Relaxed structures from a DFT study of these cases:
- Mo(CO)6 adsorbed on a full inhibitor layer of 3-hexyne (bound by hexyne → C6H9* + ½ H2; 3.4 per nm²) on bare W(110)
- the reaction Mo(CO)6 → Mo(CO)5* + CO* at a full inhibitor layer of 3-hexyne (bound by hexyne → C6H9* + ½ H2; 3.4 per nm²) on bare W(110)
- Mo(CO)6 adsorbed on a full inhibitor layer of 3-hexyne (bound by hexyne → C6H9* + ½ H2; 3.4 per nm²), less one molecule per cell, on bare W(110)

They can include metastable forms and reference structures, such as a clean host or a free molecule. Learned potentials proposed many of the starting structures, and made any amorphous part.

A slab (C24H36W84), relaxed in r2SCAN+rVV10 with the first 42 atoms held:
144
Lattice="12.9382 0 0 -5.9863 11.47 0 0 0 25" pbc="T T F"
W 3.862 0.273 6
W 11.586 0.819 6
W 6.373 1.365 6
W 1.159 1.912 6
W 8.883 2.458 6
W 3.669 3.004 6
W -1.545 3.55 6
W 6.179 4.096 6
W 0.965 4.643 6
W 8.69 5.189 6
W 3.476 5.735 6
W -1.738 6.281 6
W 5.986 6.827 6
W 0.772 7.374 6
W 8.497 7.92 6
W 3.283 8.466 6
W -1.931 9.012 6
W 5.793 9.558 6
W 0.579 10.104 6
W -4.635 10.651 6
W 3.09 11.197 6
W 0 0 8.235
W 7.724 0.546 8.235
W 2.51 1.092 8.235
W 10.235 1.639 8.235
W 5.021 2.185 8.235
W -0.193 2.731 8.235
W 7.531 3.277 8.235
W 2.317 3.823 8.235
W 10.042 4.37 8.235
W 4.828 4.916 8.235
W -0.386 5.462 8.235
W 7.338 6.008 8.235
W 2.124 6.554 8.235
W -3.09 7.101 8.235
W 4.635 7.647 8.235
W -0.579 8.193 8.235
W 7.145 8.739 8.235
W 1.931 9.285 8.235
W -3.283 9.832 8.235
W 4.441 10.378 8.235
W -0.772 10.924 8.235
W 6.369 1.379 10.441
W -1.743 6.283 10.445
W 8.506 7.904 10.443
W 3.864 0.29 10.477
W 11.565 0.799 10.492
W 1.16 1.912 10.489
W 8.888 2.438 10.458
W 3.669 3.024 10.454
W -1.539 3.555 10.479
W 6.172 4.09 10.489
W 0.974 4.654 10.491
W 8.686 5.173 10.475
W 3.472 5.738 10.47
W 5.99 6.822 10.496
W 0.762 7.378 10.49
W 3.306 8.469 10.509
W -1.933 9.013 10.47
W 5.806 9.561 10.475
W 0.57 10.118 10.46
W -4.629 10.635 10.46
W 3.079 11.186 10.476
W 7.714 0.528 12.621
W 2.52 1.081 12.634
W 10.024 4.383 12.611
W -3.083 7.085 12.589
W -0.594 8.199 12.63
W 7.146 8.733 12.641
W -3.285 9.833 12.605
W -0.771 10.903 12.616
W 0.055 0.039 12.721
W 10.206 1.673 12.665
W 5.007 2.144 12.703
W -0.209 2.74 12.674
W 7.543 3.273 12.657
W 2.318 3.815 12.677
W 4.84 4.92 12.682
W -0.433 5.479 12.677
W 7.366 5.986 12.683
W 4.663 7.657 12.703
W 1.867 9.269 12.742
W 2.174 6.572 12.757
W 4.45 10.38 12.776
C 1.214 5.268 14.146
C 9.382 0.393 14.226
C 5.803 3.485 14.169
C 0.572 4 14.218
C 6.616 4.658 14.242
C 6.238 10.157 14.162
C 2.662 10.644 14.18
C 5.53 8.927 14.267
C 5.227 2.386 14.933
C 1.979 9.623 14.949
C 6.923 11.164 14.946
C 1.814 6.267 14.997
H 10.445 1.908 15.321
H 3.239 3.137 15.318
H 1.118 7.036 15.325
H -4.201 10.032 15.269
H 5.963 1.714 15.367
H -0.207 2.406 15.439
H 7.577 6.2 15.391
H 2.615 8.856 15.383
H 0.19 10.766 15.36
H 12.254 0.398 15.453
C 9.748 1.08 15.533
C 7.231 5.166 15.545
H 4.672 7.434 15.53
H 8.007 2.342 15.648
C 0.196 3.416 15.575
C 5.367 8.274 15.629
H 8.153 4.594 15.7
H 3.631 5.308 15.66
C 4.009 2.54 15.812
H -1.737 4.365 15.764
C 0.771 9.945 15.798
C -4.809 10.792 15.777
H 6.335 7.825 15.874
H 0.104 9.082 15.881
H 1.813 0.191 15.96
H 3.582 1.555 16.021
C 2.781 5.853 16.073
H 10.298 0.371 16.16
H 1.115 3.287 16.159
C 8.55 1.638 16.284
C -0.807 4.275 16.333
H -0.422 5.285 16.492
H 7.86 0.845 16.573
H 3.154 6.722 16.62
H 3.999 9.684 16.573
H 5.431 5.625 16.678
H 4.234 3.016 16.776
C 6.365 5.079 16.792
H 2.301 5.201 16.815
C 4.941 9.178 16.78
H 1.054 10.24 16.818
H -5.094 10.377 16.754
H 6.124 4.04 17.016
H 5.697 9.938 16.979
H 8.87 2.165 17.186
H -1.037 3.835 17.306
H 6.901 5.497 17.648
H 4.814 8.586 17.689
